Relaxed structures: Zn0.4375Cd0.5625Se/Zn0.75Mg0.25Se on InP(001)

Each layer is strained to the substrate's lattice, and an alloy is one quasirandom cell.

A superlattice of the two layers (Cd14Mg5Se48Zn29), relaxed in r2SCAN:
96
Lattice="8.3226 0 0 0 8.3226 0 0 0 34.3119" pbc="T T T"
Zn 0.025 0.023 0.674
Cd 4.14 0.025 0.684
Zn 0.024 4.137 0.676
Cd 4.136 4.136 0.738
Se 6.357 0.004 2.088
Se 6.373 4.16 2.128
Se 1.97 0.1 2.176
Se 1.946 4.053 2.219
Zn 2.005 2.053 3.666
Cd 6.292 2.062 3.719
Cd 2.02 6.257 3.686
Cd 6.308 6.264 3.708
Se 4.022 2.077 5.071
Se 0.123 1.958 5.24
Se 4.158 6.238 5.219
Se 0.008 6.354 5.382
Cd 0.03 4.111 6.748
Zn 0.033 0.036 6.778
Cd 4.103 0.046 6.77
Cd 4.092 4.107 6.763
Se 6.348 0.121 8.186
Se 1.948 0.002 8.318
Se 6.237 4.046 8.29
Se 2.046 4.163 8.422
Zn 2.009 2.057 9.702
Zn 6.309 2.056 9.695
Zn 2.005 6.268 9.71
Cd 6.306 6.273 9.705
Se 4.157 2.043 10.914
Se 4.037 6.262 11.051
Se 8.321 2.079 11.154
Se 0.115 6.238 11.283
Cd 4.095 4.102 12.546
Zn 0.029 0.037 12.567
Cd 4.095 0.044 12.61
Zn 0.03 4.117 12.592
Se 6.347 0.004 13.962
Se 6.324 4.157 13.964
Se 1.937 0.122 14.113
Se 1.966 4.024 14.117
Zn 2.004 2.061 15.614
Cd 6.27 2.074 15.578
Cd 2.031 6.24 15.56
Cd 6.292 6.249 15.564
Se 4.043 2.025 17.01
Se 0.078 2.084 17.134
Se 4.162 6.306 17.113
Se 8.322 6.236 17.231
Zn 0.017 0.025 18.502
Zn 4.14 0.034 18.468
Zn 0.019 4.135 18.519
Mg 4.147 4.139 18.465
Se 6.242 0.028 19.821
Se 2.078 0.017 19.854
Se 6.298 4.14 19.872
Se 2.029 4.151 19.903
Zn 2.051 2.072 21.236
Zn 6.275 2.071 21.224
Zn 2.052 6.259 21.187
Zn 6.275 6.259 21.17
Se 4.166 2.084 22.517
Se 4.164 6.246 22.461
Se 0.001 2.077 22.623
Se 0.007 6.248 22.571
Mg 4.156 4.187 23.949
Zn 0.015 8.3 23.949
Mg 4.157 8.304 23.944
Zn 0.017 4.185 23.965
Se 6.301 4.224 25.347
Se 6.308 8.269 25.324
Se 2.03 4.163 25.394
Se 2.021 8.321 25.368
Zn 2.052 2.062 26.738
Mg 6.282 2.071 26.735
Zn 2.052 6.26 26.732
Zn 6.277 6.263 26.73
Se 4.166 6.295 28.046
Se 4.112 2.022 28.098
Se 0.005 6.245 28.113
Se 0.065 2.08 28.172
Zn 0.027 4.183 29.476
Mg 4.163 4.173 29.493
Zn 0.025 8.303 29.477
Zn 4.155 8.301 29.479
Se 2.077 8.303 30.84
Se 6.269 8.31 30.822
Se 2.018 4.18 30.884
Se 6.334 4.175 30.868
Zn 2.047 2.069 32.17
Zn 6.319 2.068 32.168
Zn 2.051 6.254 32.217
Zn 6.324 6.256 32.218
Se 4.179 2.095 33.396
Se 4.176 6.228 33.453
Se 0.02 2.073 33.597
Se 0.035 6.249 33.653
